Relaxed point defects in Hg2BeTe3 (Cmc21)

Each is one defect in a periodic cell, named by the atoms that it adds and removes. Nearby atoms may have rearranged, and its site needn't be the most stable one. Unless it was free, the lattice is the bulk crystal's, which may come from another functional.

One Te vacancy (Be12Hg24Te35), relaxed in r2SCAN+rVV10:
71
Lattice="13.1024 0 0 -19.6536 -11.3939 0 0 0 -14.389" pbc="T T T"
Te -13.034 -10.435 -12
Te -6.509 -6.611 -12.006
Te -0.049 -2.81 -11.988
Te 4.683 -2.405 -11.759
Te -8.471 -10.035 -11.726
Te -2.002 -6.122 -11.707
Hg -4.58 -10.013 -11.589
Te 1.984 -6.19 -11.624
Te 8.529 -2.385 -11.622
Be -0.013 -4.998 -10.855
Hg -10.922 -8.897 -10.821
Hg -14.807 -8.697 -10.775
Be -6.828 -8.626 -10.772
Hg -8.629 -5.068 -10.82
Hg 2.207 -1.718 -10.779
Be 6.568 -1.19 -10.821
Hg -4.491 -5.062 -10.749
Hg -2.108 -1.285 -10.738
Te -6.595 -8.587 -8.383
Te -0.011 -4.8 -8.381
Te 6.525 -1.007 -8.367
Te -15.12 -9.016 -8.031
Te -11.134 -9.013 -8.013
Te -8.525 -5.178 -8.011
Te -4.547 -5.226 -7.967
Te -2 -1.408 -7.957
Te 1.955 -1.38 -8.032
Be -13.127 -10.217 -7.268
Be -6.553 -6.393 -7.263
Be -0.009 -2.616 -7.261
Hg 2.086 -6.303 -7.215
Hg 8.59 -2.519 -7.179
Hg -8.662 -10.104 -7.12
Hg -4.52 -10.091 -7.143
Hg -2.035 -6.33 -7.126
Hg 4.443 -2.485 -7.133
Te -13.158 -10.366 -4.789
Te -6.556 -6.575 -4.795
Te 0.034 -2.766 -4.778
Te -4.58 -9.936 -4.388
Te 1.977 -6.175 -4.416
Te 8.508 -2.37 -4.387
Te -8.524 -9.962 -4.341
Te -1.973 -6.214 -4.339
Te 4.49 -2.323 -4.347
Be 0.004 -4.954 -3.686
Be 6.526 -1.154 -3.673
Hg -11.059 -8.886 -3.628
Be -6.553 -8.715 -3.593
Hg -8.626 -5.055 -3.646
Hg -4.491 -5.074 -3.579
Hg -2.073 -1.308 -3.585
Hg -15.173 -8.911 -3.369
Hg 1.982 -1.204 -3.371
Te -6.294 -8.655 -1.155
Te 0.046 -4.762 -1.21
Te 6.494 -1.012 -1.201
Te -11.144 -9.029 -0.816
Te -8.496 -5.227 -0.831
Te -4.507 -5.248 -0.778
Te -2.01 -1.408 -0.777
Te -15.298 -9.202 -0.608
Te 1.86 -1.089 -0.595
Hg -8.517 -9.995 -0.278
Hg 4.203 -2.504 -0.295
Hg -1.917 -6.493 -0.217
Be -13.16 -10.201 -0.119
Be -6.511 -6.478 -0.149
Hg 2.114 -6.323 -0.073
Be 0.031 -2.58 -0.102
Hg 8.57 -2.533 -0.092

One Be vacancy (Be11Hg24Te36), relaxed in r2SCAN+rVV10:
71
Lattice="13.1024 0 0 -19.6536 -11.3939 0 0 0 -14.389" pbc="T T T"
Hg -8.646 -10.097 -14.276
Hg -4.457 -10.097 -14.276
Hg -2.064 -6.31 -14.349
Hg 2.064 -6.31 -14.349
Te -13.102 -10.41 -11.97
Te -6.551 -6.715 -12.006
Te 0 -2.792 -11.946
Te 4.576 -2.41 -11.577
Te 8.526 -2.41 -11.577
Te -8.376 -9.898 -11.529
Te -4.726 -9.898 -11.529
Te -1.971 -6.217 -11.547
Te 1.971 -6.217 -11.547
Hg -15.28 -8.998 -10.855
Hg -10.925 -8.998 -10.855
Hg -8.557 -5.163 -10.87
Hg -4.545 -5.163 -10.87
Hg 2.112 -1.19 -10.868
Hg 10.991 -1.19 -10.868
Be 0 -4.969 -10.824
Be 6.551 -1.188 -10.838
Te -6.551 -8.523 -8.414
Te 0 -4.785 -8.358
Te 6.551 -1.011 -8.362
Te -15.089 -9.036 -8.011
Te -11.116 -9.036 -8.011
Te -8.51 -5.215 -8.014
Te -4.593 -5.215 -8.014
Te -1.959 -1.358 -8.014
Te 1.959 -1.358 -8.014
Be -13.102 -10.221 -7.251
Hg -2.099 -6.333 -7.257
Hg 2.099 -6.333 -7.257
Be 0 -2.595 -7.263
Hg -8.533 -10.01 -7.184
Hg -4.569 -10.01 -7.184
Be -6.551 -6.449 -7.184
Hg 4.416 -2.509 -7.244
Hg 8.686 -2.509 -7.244
Te -13.102 -10.388 -4.77
Te 0 -2.791 -4.778
Te -6.551 -6.587 -4.724
Te -8.523 -9.978 -4.364
Te -4.579 -9.978 -4.364
Te -1.972 -6.176 -4.424
Te 1.972 -6.176 -4.424
Te 4.577 -2.38 -4.414
Te 8.526 -2.38 -4.414
Be 0 -4.969 -3.659
Be 6.551 -1.169 -3.654
Hg -15.184 -8.868 -3.602
Hg -11.021 -8.868 -3.602
Be -6.551 -8.761 -3.6
Hg -8.647 -5.076 -3.59
Hg -4.455 -5.076 -3.59
Hg -2.085 -1.294 -3.594
Hg 2.085 -1.294 -3.594
Te 0 -4.803 -1.175
Te 6.551 -1.011 -1.178
Te -6.551 -8.598 -1.143
Te -15.079 -9.014 -0.791
Te -11.126 -9.014 -0.791
Te -8.542 -5.209 -0.789
Te -4.56 -5.209 -0.789
Te -1.965 -1.398 -0.785
Te 1.965 -1.398 -0.785
Be -13.102 -10.232 -0.055
Be -6.551 -6.391 -0.034
Be 0 -2.636 -0.031
Hg 4.455 -2.505 0
Hg 8.648 -2.505 0

Sb in place of one Te atom (Be8Hg16SbTe23, charge +1), relaxed in r2SCAN+rVV10:
48
Lattice="0 7.5959 -7.1945 0 7.5959 7.1945 13.1024 0 0" pbc="T T T"
Te 6.543 8.586 -4.766
Te 4.599 5.193 -4.393
Te 8.523 5.219 -4.42
Te 11.089 8.955 -4.384
Te 1.934 9.029 -4.294
Be 6.546 6.425 -3.656
Be 13.02 10.273 -3.735
Hg 11.011 6.221 -3.595
Hg 2.161 6.322 -3.556
Hg 4.477 10.116 -3.644
Hg 8.588 10.089 -3.525
Sb 12.915 10.623 -1.29
Te 6.506 6.574 -1.186
Te 0.068 2.798 -1.148
Te 8.423 2.42 -0.893
Te 11.339 13.105 -0.925
Te 4.559 2.399 -0.759
Te 11.086 6.182 -0.794
Te 1.912 6.324 -0.772
Te 4.534 9.99 -0.82
Te 2.128 13.829 -0.776
Te 8.473 9.844 -0.746
Be 13.099 5.019 -0.11
Hg 11.171 8.922 -0.086
Be 6.535 1.167 -0.028
Hg 4.396 5.133 -0.011
Hg 8.578 5.109 0.017
Be 6.465 8.715 -0.041
Hg 8.603 12.533 -0.019
Hg 4.612 12.671 -0.012
Hg 2.114 1.296 0.121
Hg 10.908 1.806 0.1
Hg 2.031 9.057 0.105
Be 0.346 12.62 0.173
Te 0.016 4.805 2.342
Te 6.507 8.574 2.427
Te 0.072 12.377 2.54
Te 4.584 5.217 2.805
Te 8.521 5.184 2.821
Te 11.126 8.99 2.798
Te 1.951 9 2.885
Hg 11.037 6.315 3.513
Be 6.563 6.421 3.547
Hg 8.624 10.096 3.468
Hg 2.072 6.259 3.583
Hg 4.466 10.102 3.625
Be 13.082 10.19 3.595
Te 6.658 6.609 6.02

Sb in place of one Te atom (Be16Hg32SbTe47, charge -1), relaxed in r2SCAN+rVV10:
96
Lattice="13.1024 -7.5959 0 -13.1024 -7.5959 0 0 -7.5959 -14.389" pbc="T T T"
Hg -4.481 -17.692 -14.386
Te 0.001 -17.989 -12.022
Te -6.564 -14.192 -11.981
Te 6.566 -14.192 -11.983
Te 0.003 -10.382 -11.976
Te -4.571 -17.591 -11.576
Te 4.574 -17.592 -11.582
Te -11.113 -13.779 -11.594
Te -1.977 -13.787 -11.586
Te 1.979 -13.787 -11.582
Te 11.116 -13.78 -11.596
Te -4.564 -9.97 -11.578
Te 4.565 -9.971 -11.583
Be 0.003 -20.17 -10.898
Be -6.546 -16.372 -10.858
Be 6.549 -16.371 -10.859
Be 0.002 -12.566 -10.861
Hg -2.053 -16.503 -10.783
Hg 2.057 -16.506 -10.786
Hg -4.493 -12.683 -10.814
Hg 4.497 -12.682 -10.814
Hg -8.622 -12.692 -10.735
Hg 8.626 -12.693 -10.737
Hg -2.053 -8.871 -10.744
Hg 2.056 -8.869 -10.743
Sb 0.001 -4.62 -8.498
Te 0.001 -12.361 -8.386
Te -6.562 -8.577 -8.385
Te 6.563 -8.577 -8.385
Te -1.992 -16.574 -7.971
Te 1.993 -16.579 -7.969
Te -4.573 -12.765 -7.992
Te 4.577 -12.764 -7.993
Te -8.533 -12.849 -7.948
Te 8.536 -12.849 -7.946
Te -1.972 -8.948 -7.947
Te 1.975 -8.941 -7.943
Be -6.53 -13.993 -7.261
Be 6.531 -13.993 -7.261
Be 0.002 -10.185 -7.27
Hg -1.865 -6.156 -7.335
Hg 1.868 -6.149 -7.326
Be -0.003 -17.757 -7.241
Hg -2.075 -13.868 -7.211
Hg 2.078 -13.873 -7.209
Hg -8.61 -10.148 -7.227
Hg -4.468 -10.052 -7.212
Hg 4.467 -10.05 -7.213
Hg 8.613 -10.147 -7.224
Te 0.002 -10.394 -4.786
Te -6.543 -6.594 -4.78
Te 6.546 -6.595 -4.78
Te 0.001 -2.812 -4.778
Te -1.964 -6.187 -4.464
Te 1.968 -6.183 -4.456
Te -1.975 -13.777 -4.392
Te 1.975 -13.775 -4.388
Te -8.528 -9.98 -4.405
Te -4.575 -9.971 -4.393
Te 4.577 -9.974 -4.397
Te 8.528 -9.979 -4.4
Be 0 -12.567 -3.658
Be -6.555 -8.776 -3.663
Be 6.556 -8.776 -3.663
Be 0 -5.005 -3.664
Hg -4.487 -12.676 -3.612
Hg 4.488 -12.677 -3.611
Hg -11.038 -8.894 -3.619
Hg -2.065 -8.854 -3.629
Hg 2.069 -8.852 -3.631
Hg 11.04 -8.894 -3.617
Hg -4.433 -5.09 -3.629
Hg 4.439 -5.089 -3.625
Te 0 -12.381 -1.185
Te -6.549 -8.578 -1.185
Te 6.551 -8.579 -1.185
Te 0.001 -4.779 -1.187
Te -4.575 -12.794 -0.797
Te 4.578 -12.793 -0.8
Te -11.126 -8.994 -0.802
Te -1.981 -8.992 -0.816
Te 1.982 -8.991 -0.814
Te 11.125 -8.994 -0.804
Te -4.576 -5.193 -0.808
Te 4.577 -5.195 -0.809
Be -0.001 -10.186 -0.089
Be -6.549 -6.398 -0.064
Be 6.549 -6.399 -0.065
Be -0.001 -2.602 -0.062
Hg -2.074 -13.892 0.001
Hg 2.075 -13.893 0.001
Hg -8.622 -10.087 -0.005
Hg 4.481 -10.094 0
Hg 8.623 -10.089 -0.003
Hg -2.071 -6.289 -0.011
Hg 2.071 -6.29 -0.009

Sb in place of one Te atom (Be16Hg32SbTe47, atomic moments summing to 0.6 μB), relaxed in r2SCAN+rVV10:
96
Lattice="13.1024 -7.5959 0 -13.1024 -7.5959 0 0 -7.5959 -14.389" pbc="T T T"
Te 0 -17.977 -12.02
Te -6.557 -14.187 -11.977
Te 6.559 -14.188 -11.978
Te 0.004 -10.379 -11.972
Te -4.576 -17.58 -11.582
Te 4.576 -17.581 -11.585
Te -11.128 -13.777 -11.588
Te -1.975 -13.775 -11.581
Te 1.975 -13.776 -11.578
Te 11.125 -13.779 -11.594
Te -4.57 -9.971 -11.579
Te 4.571 -9.971 -11.581
Be -0.003 -20.144 -10.887
Be -6.55 -16.363 -10.852
Be 6.55 -16.365 -10.853
Be 0.002 -12.556 -10.852
Hg -2.062 -16.49 -10.804
Hg 2.061 -16.494 -10.799
Hg -8.631 -12.689 -10.781
Hg -4.485 -12.679 -10.808
Hg 4.486 -12.68 -10.808
Hg 8.632 -12.69 -10.78
Hg -2.063 -8.877 -10.764
Hg 2.068 -8.875 -10.764
Sb 0.009 -4.611 -8.48
Te 0.003 -12.36 -8.378
Te -6.551 -8.575 -8.379
Te 6.558 -8.577 -8.377
Te -1.978 -16.57 -7.99
Te 1.997 -16.556 -7.982
Te -8.569 -12.82 -7.978
Te -4.604 -12.771 -7.991
Te 4.612 -12.762 -7.993
Te 8.576 -12.819 -7.973
Te -1.967 -8.959 -7.961
Te 1.97 -8.948 -7.96
Be 0.005 -10.195 -7.254
Hg -1.848 -6.198 -7.304
Hg 1.862 -6.191 -7.266
Be 0.019 -17.756 -7.212
Be -6.564 -14.01 -7.241
Be 6.572 -14.006 -7.244
Hg -2.082 -13.867 -7.218
Hg 2.096 -13.854 -7.211
Hg -8.612 -10.121 -7.214
Hg -4.466 -10.069 -7.2
Hg 4.468 -10.06 -7.201
Hg 8.627 -10.12 -7.21
Te 0.001 -10.389 -4.782
Te -6.54 -6.588 -4.779
Te 6.547 -6.59 -4.777
Te 0.003 -2.793 -4.76
Te -1.963 -6.18 -4.452
Te -1.977 -13.773 -4.403
Te 1.979 -13.769 -4.396
Te -8.53 -9.972 -4.402
Te -4.571 -9.967 -4.391
Te 4.575 -9.972 -4.394
Te 8.531 -9.974 -4.395
Te 1.972 -6.176 -4.424
Be 0 -12.564 -3.662
Be -6.551 -8.768 -3.662
Be 6.553 -8.768 -3.659
Hg -4.482 -12.67 -3.61
Hg 4.487 -12.671 -3.608
Hg -11.036 -8.875 -3.598
Hg 2.066 -8.858 -3.62
Hg 11.037 -8.875 -3.599
Hg -2.062 -8.849 -3.622
Hg -4.443 -5.085 -3.617
Hg 4.46 -5.076 -3.61
Be -0.003 -4.984 -3.648
Te -0.001 -12.375 -1.192
Te -6.549 -8.575 -1.188
Te 6.552 -8.575 -1.186
Te -0.004 -4.775 -1.179
Te -4.572 -12.792 -0.797
Te 4.574 -12.791 -0.797
Te -11.126 -8.986 -0.789
Te -1.978 -8.986 -0.812
Te 1.981 -8.984 -0.807
Te 11.126 -8.988 -0.792
Te -4.572 -5.191 -0.8
Te 4.574 -5.19 -0.797
Be 0 -10.185 -0.093
Be -6.55 -6.396 -0.067
Be 6.55 -6.396 -0.066
Be -0.001 -2.598 -0.06
Hg -2.067 -13.885 -0.004
Hg 2.066 -13.884 0
Hg -8.618 -10.082 -0.007
Hg -4.481 -10.091 -0.008
Hg 4.482 -10.09 -0.009
Hg 8.62 -10.087 -0.005
Hg -2.07 -6.29 -0.006
Hg 2.065 -6.286 -0.005

Na in place of one Hg atom (Be8Hg15NaTe24, charge -1), relaxed in r2SCAN+rVV10:
48
Lattice="0 7.5959 -7.1945 0 7.5959 7.1945 13.1024 0 0" pbc="T T T"
Te 6.539 8.613 -4.779
Te 4.573 5.232 -4.4
Te 8.521 5.215 -4.38
Te 1.95 9.025 -4.385
Te 11.146 9.007 -4.398
Be 6.55 6.444 -3.665
Hg 11.043 6.297 -3.616
Hg 2.082 6.367 -3.567
Hg 4.408 10.103 -3.592
Hg 8.636 10.085 -3.618
Be 0.018 10.207 -3.603
Te 13.059 2.891 -1.244
Te 6.563 6.604 -1.181
Te 13.064 10.338 -1.138
Te 8.605 2.345 -0.775
Te 4.651 2.372 -0.787
Te 1.988 6.161 -0.755
Te 11.11 6.207 -0.794
Te 4.585 9.956 -0.773
Te 8.492 10.014 -0.799
Te 1.945 13.713 -0.78
Te 11.157 13.757 -0.79
Be 6.608 1.193 -0.076
Na 2.06 1.314 -0.075
Be 13.073 4.982 -0.07
Be 6.56 8.758 -0.051
Be 0.018 12.494 -0.068
Hg 11.147 1.291 -0.032
Hg 4.51 5.037 -0.01
Hg 8.623 5.057 -0.016
Hg 2.083 8.867 0.034
Hg 10.955 8.881 -0.004
Hg 4.433 12.675 -0.029
Hg 8.635 12.72 -0.004
Te 13.097 4.773 2.418
Te 6.553 8.593 2.421
Te 0.025 12.402 2.407
Te 4.587 5.22 2.807
Te 8.528 5.211 2.806
Te 1.969 9.01 2.843
Te 11.115 9.01 2.8
Be 6.561 6.43 3.544
Be 13.071 10.258 3.531
Hg 2.063 6.278 3.639
Hg 11.041 6.297 3.59
Hg 4.487 10.132 3.628
Hg 8.621 10.101 3.613
Te 6.546 6.605 6.021

Ag in place of one Hg atom (AgBe8Hg15Te24, charge -1), relaxed in r2SCAN+rVV10:
48
Lattice="0 7.5959 -7.1945 0 7.5959 7.1945 13.1024 0 0" pbc="T T T"
Te 6.532 8.608 -4.769
Te 1.946 9.023 -4.463
Te 4.576 5.219 -4.395
Te 8.526 5.219 -4.386
Te 11.137 9.011 -4.402
Be 6.548 6.437 -3.662
Hg 11.048 6.302 -3.624
Hg 2.086 6.383 -3.583
Hg 4.387 10.095 -3.602
Hg 8.63 10.086 -3.609
Be 0.02 10.214 -3.642
Te 0.058 2.812 -1.184
Te 6.547 6.595 -1.177
Te 0.018 10.376 -1.168
Te 4.546 2.319 -0.762
Te 8.538 2.369 -0.779
Te 1.99 6.17 -0.773
Te 11.131 6.18 -0.801
Te 4.583 9.973 -0.788
Te 8.524 9.98 -0.788
Te 1.942 13.829 -0.756
Te 11.142 13.773 -0.786
Be 6.551 1.173 -0.066
Hg 11.096 1.328 -0.051
Be 0.002 4.953 -0.075
Be 6.554 8.758 -0.055
Be 0.026 12.542 -0.064
Ag 2.06 1.303 -0.025
Hg 4.491 5 -0.029
Hg 8.627 5.083 -0.011
Hg 2.091 8.868 0.036
Hg 11.032 8.883 -0.009
Hg 4.392 12.688 -0.031
Hg 8.631 12.698 -0.013
Te 0.012 4.786 2.417
Te 6.544 8.599 2.424
Te 0.033 12.394 2.421
Te 4.585 5.215 2.798
Te 8.528 5.213 2.811
Te 1.977 9.002 2.831
Te 11.132 9.014 2.808
Be 6.554 6.432 3.543
Hg 11.045 6.297 3.589
Hg 8.625 10.102 3.601
Be 0.004 10.24 3.558
Hg 2.08 6.279 3.663
Hg 4.48 10.13 3.655
Te 6.538 6.589 6.023

Cu in place of one Hg atom (Be16CuHg31Te48, charge -1), relaxed in r2SCAN+rVV10:
96
Lattice="13.1024 -7.5959 0 -13.1024 -7.5959 0 0 -7.5959 -14.389" pbc="T T T"
Te 0.002 -17.998 -11.979
Te -6.586 -14.192 -11.959
Te 6.544 -14.201 -11.965
Te 0.026 -10.395 -11.964
Te -11.175 -13.77 -11.828
Te -4.579 -17.584 -11.579
Te 4.586 -17.606 -11.59
Te -1.984 -13.78 -11.591
Te 1.972 -13.784 -11.584
Te 11.125 -13.785 -11.607
Te -4.576 -9.988 -11.574
Te 4.558 -9.977 -11.591
Be 0.024 -20.197 -10.882
Be -6.563 -16.381 -10.857
Be -0.003 -12.575 -10.853
Hg -2.064 -16.486 -10.803
Hg 2.095 -16.493 -10.822
Be 6.544 -16.384 -10.846
Hg -8.76 -12.734 -10.824
Hg -4.505 -12.697 -10.797
Hg 4.475 -12.67 -10.801
Hg 8.63 -12.694 -10.802
Hg -2.056 -8.892 -10.812
Hg 2.076 -8.778 -10.815
Te 0 -12.388 -8.374
Te -6.562 -8.591 -8.367
Te 6.543 -8.596 -8.374
Te 0.025 -4.8 -8.394
Te -1.97 -16.596 -7.983
Te 1.975 -16.591 -8.001
Te -8.523 -12.799 -8.007
Te -4.568 -12.806 -7.977
Te 4.574 -12.802 -7.99
Te 8.528 -12.803 -7.982
Te -1.975 -9 -7.988
Te 1.974 -8.998 -7.999
Be 0.01 -17.809 -7.259
Be -6.555 -14.01 -7.256
Be 6.546 -14.006 -7.244
Hg -2.058 -13.894 -7.165
Hg 2.068 -13.895 -7.176
Be 0.001 -10.209 -7.248
Hg -8.638 -10.103 -7.185
Hg -4.484 -10.097 -7.193
Hg 4.468 -10.104 -7.187
Hg 8.62 -10.097 -7.192
Hg -2.055 -6.29 -7.202
Hg 2.092 -6.306 -7.181
Te 0.012 -10.41 -4.768
Te -6.571 -6.597 -4.769
Te 6.544 -6.603 -4.777
Te 0.024 -2.795 -4.777
Te -1.961 -13.773 -4.355
Te 1.986 -13.793 -4.38
Te -8.549 -9.975 -4.373
Te -4.58 -9.986 -4.377
Te 4.581 -10.018 -4.373
Te 8.533 -9.976 -4.377
Te -1.978 -6.182 -4.383
Te 1.979 -6.186 -4.37
Hg -4.485 -12.694 -3.587
Be 0.033 -12.581 -3.598
Hg -2.059 -8.895 -3.596
Hg 2.082 -8.895 -3.584
Hg 11.052 -8.89 -3.583
Be -6.559 -8.778 -3.647
Be 6.544 -8.781 -3.648
Hg -4.497 -5.094 -3.597
Hg 4.487 -5.08 -3.578
Be 0.001 -4.97 -3.649
Hg 4.479 -12.705 -3.485
Hg -11.045 -8.887 -3.483
Te -6.584 -8.604 -1.172
Te 6.52 -8.594 -1.173
Te 0.012 -4.754 -1.174
Te 0.203 -12.455 -1.129
Te -4.556 -12.817 -0.773
Te -1.97 -9.021 -0.782
Te 1.999 -9.017 -0.775
Te 11.12 -8.979 -0.772
Te -4.615 -5.206 -0.779
Te 4.579 -5.166 -0.769
Te 4.407 -12.93 -0.702
Te -11.189 -8.76 -0.698
Hg -1.97 -13.827 -0.06
Be 0.02 -10.252 -0.079
Be -6.615 -6.411 -0.058
Be 6.546 -6.409 -0.052
Be 0.025 -2.559 -0.054
Cu 2.077 -13.864 -0.018
Hg 4.498 -10.214 -0.023
Hg -4.502 -10.103 -0.01
Hg 8.616 -10.085 -0.004
Hg -8.77 -10.033 -0.032
Hg -2.07 -6.293 -0.024
Hg 2.077 -6.306 -0.014

Cu in place of one Hg atom (Be16CuHg31Te48, atomic moments summing to 0.7 μB), relaxed in r2SCAN+rVV10:
96
Lattice="13.1024 -7.5959 0 -13.1024 -7.5959 0 0 -7.5959 -14.389" pbc="T T T"
Te 0.003 -17.988 -11.972
Te -6.584 -14.19 -11.956
Te 6.549 -14.197 -11.963
Te 0.025 -10.392 -11.961
Te -11.17 -13.769 -11.838
Te -4.577 -17.583 -11.585
Te 4.584 -17.602 -11.595
Te -1.988 -13.779 -11.599
Te 1.975 -13.783 -11.584
Te 11.134 -13.782 -11.61
Te -4.569 -9.986 -11.582
Te 4.555 -9.977 -11.594
Be 0.026 -20.177 -10.875
Be -6.566 -16.374 -10.854
Be -0.004 -12.569 -10.852
Hg -2.068 -16.477 -10.79
Hg 2.095 -16.485 -10.808
Be 6.549 -16.377 -10.845
Hg -8.751 -12.723 -10.813
Hg -4.501 -12.688 -10.791
Hg 4.476 -12.667 -10.796
Hg 8.632 -12.689 -10.794
Hg -2.056 -8.882 -10.803
Hg 2.074 -8.773 -10.807
Te -0.002 -12.385 -8.379
Te -6.56 -8.59 -8.371
Te 6.545 -8.595 -8.378
Te 0.026 -4.791 -8.397
Te -1.969 -16.596 -7.979
Te 1.98 -16.589 -7.994
Te -8.525 -12.799 -8.002
Te -4.567 -12.806 -7.977
Te 4.575 -12.801 -7.989
Te 8.531 -12.803 -7.98
Te -1.973 -9 -7.985
Te 1.976 -8.999 -7.998
Be 0.013 -17.806 -7.259
Be -6.553 -14.011 -7.259
Be 0.002 -10.209 -7.252
Be 6.546 -14.006 -7.247
Hg -2.054 -13.894 -7.165
Hg 2.066 -13.891 -7.19
Hg -8.632 -10.102 -7.19
Hg -4.485 -10.097 -7.194
Hg 4.472 -10.101 -7.188
Hg 8.62 -10.097 -7.193
Hg -2.049 -6.289 -7.204
Hg 2.084 -6.305 -7.181
Te 0.015 -10.409 -4.769
Te -6.569 -6.594 -4.766
Te 6.545 -6.602 -4.776
Te 0.025 -2.793 -4.774
Te -1.951 -13.771 -4.352
Te 1.984 -13.8 -4.385
Te -8.544 -9.973 -4.377
Te -4.581 -9.981 -4.374
Te 4.582 -10.012 -4.372
Te 8.532 -9.975 -4.374
Te -1.974 -6.179 -4.381
Te 1.976 -6.181 -4.366
Hg -4.479 -12.694 -3.606
Be 0.043 -12.574 -3.599
Hg -2.059 -8.893 -3.607
Hg 2.085 -8.892 -3.594
Hg 11.049 -8.89 -3.599
Be -6.56 -8.771 -3.645
Be 6.546 -8.777 -3.643
Hg -4.488 -5.094 -3.6
Hg 4.483 -5.08 -3.59
Be 0.001 -4.963 -3.644
Hg 4.467 -12.707 -3.511
Hg -11.037 -8.894 -3.494
Te -6.579 -8.608 -1.167
Te 6.528 -8.598 -1.165
Te 0.006 -4.756 -1.168
Te 0.198 -12.453 -1.125
Te -4.546 -12.811 -0.784
Te -1.963 -9.021 -0.792
Te 1.993 -8.999 -0.781
Te 11.131 -8.981 -0.783
Te -4.631 -5.212 -0.782
Te 4.587 -5.166 -0.779
Te 4.395 -12.917 -0.716
Te -11.183 -8.764 -0.703
Be 0.032 -10.255 -0.058
Cu 2.075 -13.867 -0.026
Hg -1.979 -13.849 -0.045
Hg 4.484 -10.196 -0.022
Hg -4.486 -10.104 -0.005
Hg 8.628 -10.097 -0.006
Hg -8.754 -10.042 -0.024
Be -6.621 -6.439 -0.036
Be 6.557 -6.418 -0.04
Hg -2.08 -6.298 -0.025
Hg 2.083 -6.292 -0.007
Be 0.028 -2.575 -0.039

Li in place of one Be atom (Be15Hg32LiTe48, charge -1), relaxed in r2SCAN+rVV10:
96
Lattice="13.1024 -7.5959 0 -13.1024 -7.5959 0 0 -7.5959 -14.389" pbc="T T T"
Hg -8.616 -17.674 -14.384
Hg -4.489 -17.69 -14.357
Hg 4.488 -17.692 -14.36
Hg 8.615 -17.674 -14.38
Hg -2.071 -13.89 -14.373
Hg 2.07 -13.889 -14.369
Te 0.001 -17.867 -12.09
Te -6.507 -14.217 -11.99
Te 6.509 -14.217 -11.99
Te 0 -10.381 -11.954
Te -4.561 -17.599 -11.55
Te 4.561 -17.599 -11.554
Te -11.03 -13.838 -11.609
Te 1.975 -13.752 -11.563
Te 11.031 -13.843 -11.612
Te -1.977 -13.75 -11.567
Te -4.613 -10.005 -11.571
Te 4.615 -10.009 -11.576
Be -6.529 -16.379 -10.851
Be 6.53 -16.378 -10.851
Li -0.001 -20.109 -10.769
Hg -2.043 -16.464 -10.819
Hg 2.045 -16.468 -10.818
Hg -8.589 -12.735 -10.819
Hg -4.486 -12.693 -10.783
Hg 4.485 -12.692 -10.784
Hg 8.592 -12.739 -10.819
Be 0.001 -12.552 -10.843
Hg -2.11 -8.899 -10.811
Hg 2.115 -8.899 -10.814
Te 0.001 -12.374 -8.367
Te -6.558 -8.581 -8.375
Te 6.56 -8.579 -8.375
Te 0.004 -4.749 -8.175
Te -1.957 -16.59 -7.985
Te 1.96 -16.588 -7.984
Te -8.515 -12.798 -7.992
Te -4.572 -12.793 -7.976
Te 4.575 -12.795 -7.978
Te 8.517 -12.798 -7.991
Te -1.973 -8.982 -7.989
Te 1.975 -8.984 -7.987
Be -6.55 -13.996 -7.252
Be 6.551 -13.997 -7.252
Be -0.001 -10.193 -7.255
Hg -2.07 -13.9 -7.203
Hg 2.072 -13.898 -7.2
Hg -8.639 -10.096 -7.209
Hg -4.469 -10.085 -7.219
Hg 4.471 -10.085 -7.221
Hg 8.639 -10.096 -7.206
Hg -2.08 -6.284 -7.155
Be 0.001 -17.78 -7.138
Hg 2.083 -6.288 -7.149
Te 0.001 -10.391 -4.781
Te -6.546 -6.595 -4.779
Te 6.548 -6.595 -4.779
Te 0.002 -2.759 -4.692
Te -1.979 -13.765 -4.39
Te 1.979 -13.764 -4.386
Te -8.526 -9.973 -4.393
Te -4.585 -9.976 -4.406
Te 4.587 -9.979 -4.409
Te 8.527 -9.972 -4.389
Te -1.984 -6.173 -4.348
Te 1.983 -6.174 -4.342
Be -6.551 -8.772 -3.658
Be 6.552 -8.772 -3.658
Hg -4.488 -12.673 -3.614
Hg 4.49 -12.673 -3.612
Be 0.001 -12.566 -3.644
Hg -11.006 -8.857 -3.571
Hg -2.082 -8.884 -3.632
Hg 2.084 -8.888 -3.631
Hg 11.009 -8.856 -3.572
Hg -4.49 -5.075 -3.588
Hg 4.492 -5.073 -3.588
Be 0 -4.969 -3.627
Te 0.001 -12.358 -1.181
Te -6.544 -8.579 -1.186
Te 6.544 -8.579 -1.186
Te 0 -4.78 -1.155
Te -4.592 -12.784 -0.808
Te 4.593 -12.786 -0.808
Te -11.124 -8.993 -0.774
Te -2.006 -8.975 -0.833
Te 2.007 -8.974 -0.83
Te 11.124 -8.996 -0.776
Te -4.57 -5.185 -0.783
Te 4.57 -5.185 -0.784
Be -0.001 -10.121 -0.116
Be -6.542 -6.401 -0.066
Be 6.541 -6.401 -0.066
Hg -2.087 -13.877 -0.006
Hg 2.085 -13.876 -0.001
Be -0.001 -2.604 -0.039
